Relaxed structures from a DFT study of Be on Ru's site at the top of the slip by 1/3[1-100] on (0001) in Ru (P63/mmc)

They can include metastable forms and reference structures, such as a clean host or a free molecule. Learned potentials proposed many of the starting structures, and made any amorphous part.

A guest at one site (BeRu119), relaxed in r2SCAN with the slip held:
120
Lattice="8.1128 -4.6839 0 0 9.3679 0 0 0.8743 21.4274" pbc="T T T"
Ru 5.408 -1.562 0.996
Ru 1.353 0.779 1
Ru 4.055 0.779 1
Ru 6.763 0.78 0.999
Ru 0 3.123 1.009
Ru 2.704 3.123 0.992
Ru 5.408 3.123 1.009
Ru 1.351 5.466 1
Ru 4.057 5.466 1
Ru 6.758 5.464 0.999
Ru 0.001 7.806 0.996
Ru 2.704 7.81 1.009
Ru 4.054 -0.778 3.15
Ru 0.004 1.559 3.137
Ru 5.405 1.559 3.137
Ru 1.354 3.903 3.139
Ru 4.055 3.903 3.139
Ru 0.002 6.247 3.146
Ru 5.407 6.247 3.146
Ru 1.355 8.589 3.15
Ru 6.76 -0.785 3.152
Ru 2.704 1.563 3.156
Ru 6.762 3.899 3.152
Ru 2.704 6.249 3.151
Ru 5.403 -1.559 5.266
Ru 1.373 0.794 5.278
Ru 4.035 0.794 5.278
Ru 6.765 0.774 5.254
Ru 0.009 3.119 5.266
Ru 2.704 3.109 5.251
Ru 5.4 3.119 5.266
Ru 1.354 5.462 5.263
Ru 4.055 5.462 5.263
Ru 6.756 5.458 5.254
Ru 0.005 7.809 5.266
Ru 2.704 7.816 5.285
Ru 8.067 -3.125 7.347
Ru 5.454 1.559 7.347
Ru 6.767 -0.789 7.364
Ru 4.051 -0.749 7.408
Be 2.704 1.573 7.357
Ru 1.348 3.89 7.382
Ru 4.061 3.89 7.382
Ru 6.754 3.895 7.364
Ru 0.001 6.239 7.353
Ru 2.704 6.231 7.368
Ru 5.407 6.239 7.353
Ru 1.358 8.619 7.408
Ru 1.379 1.653 9.579
Ru 4.03 1.653 9.579
Ru 6.735 -3.024 9.668
Ru 2.704 -0.711 9.667
Ru 5.42 -0.685 9.676
Ru 6.787 1.66 9.668
Ru 0.001 3.998 9.664
Ru 2.704 3.996 9.654
Ru 5.407 3.998 9.664
Ru 8.102 3.999 9.676
Ru 1.331 6.345 9.668
Ru 4.078 6.345 9.668
Ru 0.017 2.426 11.739
Ru 2.704 2.432 11.739
Ru 5.392 2.426 11.739
Ru 5.412 -2.247 11.774
Ru 1.358 0.1 11.761
Ru 4.051 0.1 11.761
Ru 6.762 0.094 11.772
Ru 8.109 2.437 11.774
Ru 1.354 4.779 11.768
Ru 4.055 4.779 11.768
Ru 6.76 4.778 11.772
Ru 2.704 7.121 11.765
Ru 6.765 -3.026 13.883
Ru 2.704 -0.686 13.886
Ru 5.406 -0.684 13.882
Ru 1.358 1.657 13.88
Ru 4.051 1.657 13.88
Ru 6.757 1.658 13.883
Ru 0.001 3.993 13.879
Ru 2.704 3.99 13.878
Ru 5.407 3.993 13.879
Ru 1.352 6.339 13.887
Ru 4.057 6.339 13.887
Ru 0.003 8.684 13.882
Ru 5.41 -2.248 16.031
Ru 1.352 0.094 16.032
Ru 4.057 0.094 16.032
Ru 6.762 0.093 16.029
Ru 0.001 2.436 16.027
Ru 2.704 2.437 16.034
Ru 5.408 2.436 16.027
Ru 8.112 2.436 16.031
Ru 1.351 4.777 16.03
Ru 4.057 4.777 16.03
Ru 6.76 4.777 16.029
Ru 2.704 7.12 16.031
Ru 6.762 -3.029 18.167
Ru 2.704 -0.685 18.168
Ru 5.407 -0.686 18.164
Ru 1.353 1.655 18.163
Ru 4.056 1.655 18.163
Ru 6.76 1.655 18.167
Ru 0 3.996 18.167
Ru 2.704 3.998 18.159
Ru 5.408 3.996 18.167
Ru 1.351 6.339 18.166
Ru 4.058 6.339 18.166
Ru 0.001 8.681 18.164
Ru 5.409 -2.248 20.291
Ru 1.353 0.093 20.292
Ru 4.056 0.093 20.292
Ru 6.762 0.093 20.292
Ru 0.003 2.437 20.287
Ru 2.704 2.437 20.305
Ru 5.406 2.437 20.287
Ru 1.352 4.776 20.289
Ru 4.057 4.776 20.289
Ru 6.759 4.776 20.292
Ru -0.001 7.12 20.291
Ru 2.704 7.121 20.289

A guest at one site (BeRu119), relaxed in r2SCAN with the slip held:
120
Lattice="8.1128 -4.6839 0 0 9.3679 0 0 0.8743 21.4274" pbc="T T T"
Ru 5.407 -1.561 1.005
Ru 8.111 -1.559 0.997
Ru 1.352 0.78 1.021
Ru 4.058 0.781 0.994
Ru 6.76 0.781 0.999
Ru 2.706 3.125 0.997
Ru 5.41 3.123 1.005
Ru 1.352 5.463 1.004
Ru 4.058 5.465 0.999
Ru 6.759 5.465 0.994
Ru -0.001 7.805 0.996
Ru 2.705 7.805 0.996
Ru 4.052 -0.783 3.147
Ru 6.761 -0.778 3.145
Ru 0.017 1.55 3.128
Ru 2.687 1.55 3.128
Ru 5.408 1.561 3.145
Ru 1.352 3.901 3.148
Ru 4.056 3.906 3.145
Ru 6.765 3.901 3.147
Ru 0.002 6.244 3.145
Ru 2.702 6.244 3.145
Ru 5.409 6.245 3.145
Ru 1.352 8.614 3.136
Be 1.352 0.836 5.237
Ru 5.411 -1.567 5.258
Ru 4.035 0.762 5.257
Ru 6.763 0.781 5.26
Ru 0.015 3.109 5.264
Ru 2.69 3.109 5.264
Ru 5.406 3.117 5.258
Ru 6.782 5.446 5.257
Ru 1.352 5.461 5.265
Ru 4.054 5.465 5.26
Ru 0.005 7.818 5.266
Ru 2.699 7.818 5.266
Ru 1.352 8.696 7.33
Ru 8.112 -3.153 7.359
Ru 4.064 -0.792 7.357
Ru 6.765 -0.778 7.355
Ru 2.705 1.531 7.359
Ru 5.411 1.549 7.353
Ru 1.352 3.896 7.366
Ru 4.052 3.906 7.355
Ru 6.753 3.892 7.357
Ru 0.003 6.246 7.37
Ru 2.702 6.246 7.37
Ru 5.407 6.233 7.353
Ru 6.781 -3.022 9.632
Ru 4.036 1.662 9.632
Ru 2.703 -0.7 9.661
Ru 5.411 -0.682 9.661
Ru 8.112 -0.684 9.671
Ru 1.352 1.656 9.66
Ru 6.757 1.655 9.668
Ru 2.705 4 9.671
Ru 5.406 4.001 9.661
Ru 1.352 6.335 9.667
Ru 4.061 6.339 9.668
Ru 0.001 8.668 9.661
Ru 5.41 -2.249 11.767
Ru 1.352 0.093 11.762
Ru 4.053 0.097 11.754
Ru 6.76 0.092 11.766
Ru 0.002 2.436 11.768
Ru 2.703 2.436 11.768
Ru 5.407 2.435 11.767
Ru 8.111 2.434 11.769
Ru 1.352 4.779 11.77
Ru 4.058 4.776 11.766
Ru 6.764 4.781 11.754
Ru 2.706 7.118 11.769
Ru 6.761 -3.029 13.883
Ru 2.705 -0.686 13.886
Ru 5.405 -0.685 13.884
Ru 1.352 1.651 13.891
Ru 4.056 1.655 13.883
Ru 6.759 1.655 13.886
Ru 0 3.997 13.887
Ru 2.704 3.997 13.887
Ru 5.412 3.998 13.884
Ru 1.352 6.339 13.89
Ru 4.059 6.339 13.886
Ru -0.001 8.682 13.886
Ru 5.409 -2.249 16.034
Ru 1.352 0.093 16.031
Ru 4.056 0.094 16.035
Ru 6.76 0.094 16.03
Ru 0 2.436 16.03
Ru 2.704 2.436 16.03
Ru 5.408 2.435 16.034
Ru 8.111 2.436 16.036
Ru 1.352 4.778 16.035
Ru 4.057 4.778 16.03
Ru 6.761 4.778 16.035
Ru 2.706 7.12 16.036
Ru 6.764 -3.03 18.163
Ru 2.703 -0.685 18.165
Ru 5.408 -0.686 18.17
Ru 1.352 1.655 18.176
Ru 4.053 1.654 18.163
Ru 6.76 1.655 18.17
Ru 0 3.996 18.163
Ru 2.704 3.996 18.163
Ru 5.41 3.998 18.17
Ru 1.352 6.337 18.168
Ru 4.057 6.339 18.17
Ru 0.001 8.683 18.165
Ru 5.409 -2.249 20.291
Ru 1.352 0.095 20.296
Ru 4.054 0.094 20.301
Ru 6.762 0.094 20.29
Ru 0.002 2.437 20.294
Ru 2.702 2.437 20.294
Ru 5.408 2.435 20.291
Ru 8.112 2.435 20.291
Ru 1.352 4.775 20.301
Ru 4.055 4.778 20.29
Ru 6.763 4.778 20.301
Ru 2.705 7.119 20.291

A guest at one site (BeRu119), relaxed in r2SCAN with the slip held:
120
Lattice="8.1128 -4.6839 0 0 9.3679 0 0 0.8743 21.4274" pbc="T T T"
Ru 5.41 -1.562 0.999
Ru 1.371 0.791 0.992
Ru 4.038 0.791 0.992
Ru 6.761 0.78 0.997
Ru 0.002 3.121 1.002
Ru 2.704 3.102 0.998
Ru 5.407 3.121 1.002
Ru 8.112 3.122 0.999
Ru 1.352 5.467 0.997
Ru 4.056 5.467 0.997
Ru 6.76 5.464 0.997
Ru 2.704 7.808 1
Ru 4.044 -0.773 3.14
Ru 6.76 -0.78 3.14
Ru 0.011 1.57 3.139
Be 2.704 1.551 3.11
Ru 5.398 1.57 3.139
Ru 1.351 3.89 3.138
Ru 4.058 3.89 3.138
Ru 6.762 3.904 3.14
Ru 0 6.245 3.14
Ru 2.704 6.245 3.137
Ru 5.408 6.245 3.14
Ru 1.365 8.595 3.14
Ru 5.41 -1.563 5.256
Ru 1.378 0.796 5.257
Ru 4.03 0.796 5.257
Ru 6.76 0.777 5.255
Ru 0.003 3.122 5.253
Ru 2.704 3.091 5.255
Ru 5.405 3.122 5.253
Ru 8.111 3.121 5.256
Ru 1.356 5.469 5.254
Ru 4.053 5.469 5.254
Ru 6.761 5.461 5.255
Ru 2.704 7.81 5.252
Ru 2.704 1.564 7.348
Ru 8.107 -3.129 7.36
Ru 4.068 -0.773 7.362
Ru 6.756 -0.786 7.351
Ru 5.415 1.555 7.36
Ru 8.111 1.556 7.357
Ru 1.364 3.91 7.36
Ru 4.044 3.91 7.36
Ru 6.765 3.898 7.351
Ru 5.41 6.24 7.357
Ru 2.704 6.25 7.354
Ru 1.34 8.595 7.362
Ru 6.756 -3.025 9.666
Ru 2.704 -0.696 9.659
Ru 5.411 -0.68 9.664
Ru 1.357 1.654 9.665
Ru 4.051 1.654 9.665
Ru 6.765 1.659 9.666
Ru 0.002 3.991 9.661
Ru 2.704 3.99 9.657
Ru 5.406 3.991 9.661
Ru 8.11 4.004 9.664
Ru 1.347 6.342 9.662
Ru 4.062 6.342 9.662
Ru 5.408 -2.247 11.769
Ru 1.354 0.092 11.768
Ru 4.055 0.092 11.768
Ru 6.763 0.094 11.769
Ru 0.002 2.435 11.768
Ru 2.704 2.436 11.771
Ru 5.407 2.435 11.768
Ru 1.352 4.778 11.766
Ru 4.057 4.778 11.766
Ru 6.759 4.778 11.769
Ru 0 7.121 11.769
Ru 2.704 7.119 11.769
Ru 6.761 -3.029 13.888
Ru 2.704 -0.687 13.889
Ru 5.408 -0.687 13.888
Ru 1.352 1.654 13.887
Ru 4.056 1.654 13.887
Ru 6.76 1.655 13.888
Ru 0.002 3.997 13.888
Ru 2.704 3.999 13.883
Ru 5.407 3.997 13.888
Ru 1.352 6.338 13.889
Ru 4.057 6.338 13.889
Ru 0 8.681 13.888
Ru 5.409 -2.249 16.036
Ru 1.352 0.094 16.033
Ru 4.057 0.094 16.033
Ru 6.762 0.093 16.038
Ru 0.002 2.436 16.032
Ru 2.704 2.435 16.044
Ru 5.407 2.436 16.032
Ru 1.353 4.777 16.031
Ru 4.056 4.777 16.031
Ru 6.759 4.777 16.038
Ru 0 7.119 16.036
Ru 2.704 7.121 16.036
Ru 6.761 -3.028 18.169
Ru 2.704 -0.685 18.175
Ru 5.408 -0.687 18.169
Ru 1.353 1.654 18.169
Ru 4.056 1.654 18.169
Ru 6.761 1.656 18.169
Ru 0.003 3.996 18.176
Ru 2.704 3.996 18.167
Ru 5.406 3.996 18.176
Ru 1.352 6.339 18.169
Ru 4.057 6.339 18.169
Ru 0 8.681 18.169
Ru 5.408 -2.248 20.29
Ru 1.353 0.094 20.293
Ru 4.056 0.094 20.293
Ru 6.762 0.092 20.298
Ru 0.001 2.435 20.291
Ru 2.704 2.437 20.308
Ru 5.408 2.435 20.291
Ru 1.353 4.777 20.292
Ru 4.055 4.777 20.292
Ru 6.759 4.776 20.298
Ru 0 7.12 20.29
Ru 2.704 7.121 20.296

A guest at one site (BeRu119), relaxed in r2SCAN with the slip held:
120
Lattice="8.1128 -4.6839 0 0 9.3679 0 0 0.8743 21.4274" pbc="T T T"
Ru 5.409 -1.562 0.994
Be 1.352 0.782 0.996
Ru 4.048 0.772 0.995
Ru 6.761 0.781 0.994
Ru 0.014 3.119 0.993
Ru 2.691 3.119 0.993
Ru 5.408 3.122 0.994
Ru 8.111 3.134 0.994
Ru 1.352 5.466 0.995
Ru 4.056 5.465 0.994
Ru 6.769 5.456 0.995
Ru 2.706 7.818 0.994
Ru 4.051 -0.777 3.134
Ru 6.758 -0.782 3.135
Ru 0.021 1.551 3.138
Ru 2.684 1.551 3.138
Ru 5.41 1.562 3.137
Ru 1.352 3.9 3.135
Ru 4.059 3.902 3.135
Ru 6.766 3.907 3.134
Ru -0.001 6.245 3.137
Ru 2.705 6.245 3.137
Ru 5.407 6.246 3.137
Ru 1.352 8.605 3.139
Ru 5.407 -1.559 5.248
Ru 1.352 0.78 5.249
Ru 5.41 3.125 5.248
Ru 1.352 5.466 5.246
Ru 4.051 0.781 5.257
Ru 6.761 0.779 5.256
Ru -0.001 3.122 5.252
Ru 2.705 3.122 5.252
Ru 4.057 5.463 5.256
Ru 6.766 5.465 5.257
Ru 0 7.806 5.258
Ru 2.704 7.806 5.258
Ru 1.352 3.9 7.341
Ru 8.11 -3.114 7.363
Ru 4.05 -0.778 7.352
Ru 6.76 -0.782 7.358
Ru 2.707 1.57 7.363
Ru 5.411 1.558 7.357
Ru 4.057 3.902 7.358
Ru 6.767 3.906 7.352
Ru 0.001 6.24 7.361
Ru 2.704 6.24 7.361
Ru 5.407 6.242 7.357
Ru 1.352 8.587 7.363
Ru 6.759 -3.03 9.664
Ru 2.704 -0.687 9.668
Ru 5.41 -0.687 9.662
Ru 1.352 1.646 9.668
Ru 4.058 1.654 9.664
Ru 6.761 1.658 9.667
Ru 0.001 3.998 9.66
Ru 2.703 3.998 9.66
Ru 5.407 3.997 9.662
Ru 1.352 6.343 9.666
Ru 4.056 6.342 9.667
Ru 0 8.681 9.668
Ru 5.41 -2.248 11.77
Ru 1.352 0.093 11.77
Ru 4.057 0.093 11.77
Ru 6.762 0.093 11.768
Ru 0.001 2.437 11.765
Ru 2.703 2.437 11.765
Ru 5.408 2.436 11.77
Ru 1.352 4.778 11.768
Ru 4.055 4.777 11.768
Ru 6.761 4.777 11.77
Ru -0.001 7.12 11.772
Ru 2.705 7.12 11.772
Ru 6.763 -3.03 13.886
Ru 2.705 -0.686 13.887
Ru 5.407 -0.686 13.89
Ru 1.352 1.656 13.902
Ru 4.054 1.654 13.886
Ru 6.76 1.655 13.89
Ru 0.002 3.996 13.885
Ru 2.702 3.996 13.885
Ru 5.41 3.998 13.89
Ru 1.352 6.337 13.889
Ru 4.057 6.339 13.89
Ru -0.001 8.682 13.887
Ru 5.408 -2.25 16.035
Ru 1.352 0.092 16.035
Ru 4.055 0.095 16.045
Ru 6.761 0.094 16.035
Ru 0.001 2.436 16.036
Ru 2.704 2.436 16.036
Ru 5.409 2.434 16.035
Ru 8.112 2.435 16.036
Ru 1.352 4.778 16.044
Ru 4.056 4.778 16.035
Ru 6.762 4.779 16.045
Ru 2.705 7.119 16.036
Ru 6.763 -3.029 18.166
Ru 2.704 -0.686 18.168
Ru 5.408 -0.686 18.175
Ru 1.352 1.655 18.183
Ru 4.054 1.655 18.166
Ru 6.761 1.655 18.17
Ru 0 3.996 18.166
Ru 2.704 3.996 18.166
Ru 5.409 3.998 18.175
Ru 1.352 6.339 18.175
Ru 4.056 6.339 18.17
Ru 0 8.682 18.168
Ru 5.409 -2.247 20.291
Ru 1.352 0.116 20.291
Ru 4.053 0.096 20.298
Ru 6.759 0.093 20.291
Ru 0.019 2.425 20.29
Ru 2.685 2.425 20.29
Ru 5.408 2.437 20.291
Ru 1.352 4.774 20.294
Ru 4.058 4.777 20.291
Ru 6.765 4.78 20.298
Ru 0.002 7.118 20.291
Ru 2.703 7.118 20.291

A guest at one site (BeRu119), relaxed in r2SCAN with the slip held:
120
Lattice="8.1128 -4.6839 0 0 9.3679 0 0 0.8743 21.4274" pbc="T T T"
Ru 5.407 -1.559 0.985
Ru 8.111 -1.561 0.992
Ru 1.352 0.78 0.974
Ru 4.056 0.782 0.995
Ru 6.76 0.78 0.991
Ru 2.706 3.123 0.992
Ru 5.41 3.125 0.985
Ru 1.352 5.463 0.984
Ru 4.057 5.464 0.991
Ru 6.762 5.466 0.995
Ru 0 7.805 0.993
Ru 2.704 7.805 0.993
Ru 4.053 -0.781 3.129
Ru 6.761 -0.779 3.137
Ru 0.002 1.561 3.136
Ru 2.703 1.561 3.136
Ru 5.409 1.56 3.14
Ru 8.112 1.562 3.137
Ru 1.352 3.902 3.128
Ru 4.056 3.905 3.137
Ru 6.764 3.903 3.129
Ru 2.706 6.246 3.137
Ru 5.409 6.244 3.14
Ru 1.352 8.588 3.138
Ru 5.407 -1.56 5.254
Ru 8.111 -1.562 5.256
Ru 1.352 0.783 5.251
Ru 4.053 0.778 5.261
Ru 6.76 0.783 5.255
Ru 2.706 3.122 5.256
Ru 5.41 3.124 5.254
Ru 1.352 5.462 5.255
Ru 4.057 5.467 5.255
Ru 6.764 5.462 5.261
Ru 0.003 7.806 5.262
Ru 2.701 7.806 5.262
Ru 8.102 -3.117 7.365
Ru 4.055 -0.786 7.361
Ru 6.762 -0.777 7.359
Ru 2.715 1.567 7.365
Ru 5.401 1.56 7.362
Ru 1.352 3.9 7.354
Ru 4.055 3.907 7.359
Ru 6.762 3.898 7.361
Ru 0.007 6.24 7.362
Ru 2.698 6.24 7.362
Ru 5.416 6.244 7.362
Ru 1.352 8.597 7.373
Ru 6.76 -3.03 9.665
Ru 2.707 -0.687 9.667
Ru 5.406 -0.683 9.67
Ru 1.352 1.644 9.672
Ru 4.057 1.654 9.665
Ru 6.761 1.655 9.67
Ru 0.003 3.996 9.66
Ru 2.701 3.996 9.66
Ru 5.411 4.001 9.67
Ru 8.11 3.997 9.667
Ru 1.352 6.343 9.672
Ru 4.056 6.339 9.67
Ru 5.409 -2.248 11.772
Ru 1.352 0.092 11.776
Ru 4.056 0.096 11.78
Ru 6.763 0.092 11.77
Ru 0.003 2.435 11.771
Ru 2.701 2.435 11.771
Ru 5.408 2.436 11.772
Ru 8.112 2.436 11.774
Ru 1.352 4.779 11.776
Ru 4.055 4.776 11.77
Ru 6.761 4.78 11.78
Ru 2.705 7.12 11.774
Ru 6.762 -3.028 13.888
Ru 2.706 -0.686 13.891
Ru 5.408 -0.685 13.897
Ru 1.352 1.653 13.908
Ru 4.055 1.656 13.888
Ru 6.76 1.653 13.889
Ru 0.001 3.997 13.888
Ru 2.703 3.997 13.888
Ru 5.409 3.999 13.897
Ru 8.111 3.998 13.891
Ru 1.352 6.337 13.898
Ru 4.057 6.337 13.889
Ru 5.409 -2.249 16.037
Ru 1.352 0.114 16.03
Ru 4.055 0.096 16.041
Ru 6.761 0.094 16.039
Ru 0.018 2.424 16.029
Ru 2.686 2.424 16.029
Ru 5.408 2.435 16.037
Ru 1.352 4.777 16.039
Ru 4.057 4.778 16.039
Ru 6.763 4.78 16.041
Ru 0 7.119 16.037
Ru 2.705 7.119 16.037
Ru 6.775 -3.037 18.166
Ru 2.704 -0.67 18.166
Ru 5.41 -0.688 18.166
Ru 4.042 1.647 18.166
Be 1.352 1.658 18.155
Ru 6.761 1.655 18.165
Ru 0.015 3.987 18.164
Ru 2.689 3.987 18.164
Ru 5.407 3.996 18.166
Ru 1.352 6.341 18.166
Ru 4.056 6.339 18.165
Ru 0.001 8.698 18.166
Ru 5.408 -2.248 20.286
Ru 1.352 0.118 20.291
Ru 4.054 0.096 20.282
Ru 6.76 0.094 20.284
Ru 0.021 2.423 20.292
Ru 2.683 2.423 20.292
Ru 5.409 2.436 20.286
Ru 1.352 4.775 20.281
Ru 4.057 4.778 20.284
Ru 6.763 4.78 20.282
Ru 0 7.118 20.285
Ru 2.705 7.118 20.285
